Relaxed structures: Sn(100) on Al-ended V2AlC(0001) (211 MAX structure)

The metal film is strained to fit the substrate, and the learned potential PET-MAD placed it. DFT then relaxed the substrate's upper half and the film's two nearest planes, with the rest of the film rigid.

The strained film alone (24 Sn atoms), relaxed in r2SCAN+rVV10:
24
Lattice="5.7599 0 0 0 9.9765 0 0 0 33.4192" pbc="T T F"
Sn 0.106 2.01 18.991
Sn 2.989 3.065 19.036
Sn 0.107 5.338 19.01
Sn 2.985 6.386 19.013
Sn 0.115 8.664 19.039
Sn 2.992 9.718 18.996
Sn 2.988 0.344 21.875
Sn 0.108 1.401 21.871
Sn 2.968 3.723 21.909
Sn 0.092 4.705 21.877
Sn 2.989 7.012 21.874
Sn 0.111 7.976 21.905
Sn 0.106 2.118 24.812
Sn 2.986 2.95 24.812
Sn 0.106 5.444 24.812
Sn 2.986 6.275 24.812
Sn 0.106 8.77 24.812
Sn 2.986 9.601 24.812
Sn 2.986 0.456 27.746
Sn 0.106 1.287 27.746
Sn 2.986 3.781 27.746
Sn 0.106 4.613 27.746
Sn 2.986 7.107 27.746
Sn 0.106 7.938 27.746

The substrate's slab alone (16 Al, 16 C and 32 V atoms), relaxed in r2SCAN+rVV10:
64
Lattice="5.7599 0 0 0 9.9765 0 0 0 33.4192" pbc="T T F"
V 2.878 1.665 5.5
V 5.758 1.665 5.5
V 1.438 4.159 5.5
V 4.318 4.159 5.5
V 2.878 6.653 5.5
V 5.758 6.653 5.5
V 1.438 9.148 5.5
V 4.318 9.148 5.5
C 2.878 0.002 6.545
C 5.758 0.002 6.545
C 1.438 2.496 6.545
C 4.318 2.496 6.545
C 2.878 4.99 6.545
C 5.758 4.99 6.545
C 1.438 7.484 6.545
C 4.318 7.484 6.545
V 1.438 0.833 7.694
V 4.318 0.833 7.694
V 2.878 3.327 7.694
V 5.758 3.327 7.694
V 1.438 5.821 7.694
V 4.318 5.821 7.694
V 2.878 8.315 7.694
V 5.758 8.315 7.694
Al 0 1.663 9.853
Al 2.88 1.663 9.853
Al 1.44 4.157 9.853
Al 4.32 4.157 9.853
Al 0 6.651 9.853
Al 2.88 6.651 9.853
Al 1.44 9.145 9.853
Al 4.32 9.145 9.853
V 1.44 0.831 12.003
V 4.32 0.831 12.003
V 0 3.326 12.003
V 2.88 3.326 12.003
V 1.44 5.82 12.003
V 4.32 5.82 12.003
V 0 8.314 12.003
V 2.88 8.314 12.003
C 0 0 13.129
C 2.88 0 13.129
C 1.44 2.494 13.129
C 4.32 2.494 13.129
C 0 4.988 13.129
C 2.88 4.988 13.129
C 1.44 7.482 13.129
C 4.32 7.482 13.129
V 0 1.663 14.257
V 2.88 1.663 14.257
V 1.44 4.157 14.257
V 4.32 4.157 14.257
V 0 6.651 14.257
V 2.88 6.651 14.257
V 1.44 9.145 14.257
V 4.32 9.145 14.257
Al 1.441 0.833 16.409
Al 4.321 0.833 16.409
Al 0.001 3.327 16.409
Al 2.881 3.327 16.409
Al 1.441 5.821 16.409
Al 4.321 5.821 16.409
Al 0.001 8.315 16.409
Al 2.881 8.315 16.409

The strained film alone (24 Sn atoms), relaxed in r2SCAN+rVV10:
24
Lattice="5.7599 0 0 0 9.9765 0 0 0 33.4192" pbc="T T F"
Sn 0.608 2.243 18.684
Sn 3.488 3.221 18.661
Sn 0.608 5.569 18.684
Sn 3.488 6.547 18.661
Sn 0.608 8.895 18.684
Sn 3.488 9.872 18.661
Sn 3.496 0.517 21.546
Sn 3.496 3.843 21.546
Sn 3.496 7.168 21.546
Sn 0.616 1.556 21.554
Sn 0.616 4.882 21.554
Sn 0.616 8.207 21.554
Sn 0.614 2.29 24.483
Sn 3.494 3.121 24.483
Sn 0.614 5.615 24.483
Sn 3.494 6.446 24.483
Sn 0.614 8.941 24.483
Sn 3.494 9.772 24.483
Sn 3.494 0.627 27.416
Sn 0.614 1.458 27.416
Sn 3.494 3.952 27.416
Sn 0.614 4.784 27.416
Sn 3.494 7.278 27.416
Sn 0.614 8.109 27.416
